Relaxed structures from a DFT study of the gas-phase ligand exchange AlCl3 + Al(CH3)3 → Al(CH3)Cl2 + Al(CH3)2Cl

They can include metastable forms and fragments. Learned potentials proposed many of the starting structures.

A free molecule (1 Al, 3 C and 9 H atoms, singlet), relaxed in ωB97X-D3(BJ):
13
pbc="F F F"
Al -0.023 -0.013 -0.016
C 1.234 1.479 0.139
H 1.704 1.757 -0.818
H 0.748 2.38 0.552
H 2.048 1.224 0.842
C -0.128 -1.022 -1.688
H -0.785 -1.905 -1.635
H 0.872 -1.363 -2.01
H -0.504 -0.379 -2.505
C -1.129 -0.473 1.531
H -0.5 -0.869 2.349
H -1.638 0.416 1.944
H -1.899 -1.231 1.314

A free molecule (1 Al, 1 C, 2 Cl and 3 H atoms, singlet), relaxed in ωB97X-D3(BJ):
7
pbc="F F F"
Al -0.554 -0.123 -0.768
C 0.569 0.106 0.779
H 0.312 -0.608 1.577
H 0.438 1.122 1.191
H 1.634 -0.009 0.525
Cl 0.095 0.391 -2.685
Cl -2.495 -0.879 -0.619

The products' complex (2 Al, 3 C, 3 Cl and 9 H atoms, singlet), relaxed in ωB97X-D3(BJ):
17
pbc="F F F"
Al -0.411 2.025 -0.131
Cl -1.131 0.451 1.33
Cl -2.083 3.133 -0.749
Cl 0.021 0.483 -1.733
Al -0.366 -1.158 -0.148
C 1.221 2.84 0.488
H 1.041 3.468 1.375
H 1.968 2.076 0.761
H 1.665 3.483 -0.29
C 1.368 -1.736 0.496
H 1.275 -2.358 1.403
H 1.899 -2.338 -0.261
H 2.012 -0.877 0.749
C -1.884 -2.208 -0.732
H -2.249 -2.868 0.073
H -1.622 -2.851 -1.589
H -2.724 -1.565 -1.041

An intermediate (2 Al, 3 C, 3 Cl and 9 H atoms, singlet), relaxed in ωB97X-D3(BJ):
17
pbc="F F F"
Al 0.474 -1.375 -1.666
Cl 1.67 -1.624 0.204
Cl -0.391 -3.208 -2.192
Cl 1.654 -0.371 -3.079
Al 0.26 0.16 0.635
C 1.299 1.768 0.324
H 1.77 1.757 -0.673
H 0.68 2.679 0.393
H 2.107 1.868 1.068
C -1.066 -0.178 -1.051
H -1.888 -0.771 -0.626
H -1.254 -0.115 -2.142
H -1.218 0.884 -0.779
C -0.852 -0.299 2.155
H -0.275 -0.263 3.094
H -1.696 0.403 2.268
H -1.272 -1.315 2.066

The reactants' complex (2 Al, 3 C, 3 Cl and 9 H atoms, singlet), relaxed in ωB97X-D3(BJ):
17
pbc="F F F"
Al -0.121 2.891 -1.161
Cl 0.086 4.071 0.569
Cl -2.032 2.885 -2.043
Cl 1.507 2.899 -2.495
Al 0.044 -1.031 0.416
C 1.649 -1.554 1.37
H 2.539 -1.454 0.724
H 1.823 -0.892 2.237
H 1.616 -2.591 1.74
C 0.005 0.826 -0.312
H -0.139 0.644 -1.39
H -0.878 1.251 0.194
H 0.973 1.265 -0.028
C -1.527 -2.12 0.089
H -2.312 -1.593 -0.477
H -1.261 -3.032 -0.474
H -1.971 -2.464 1.039
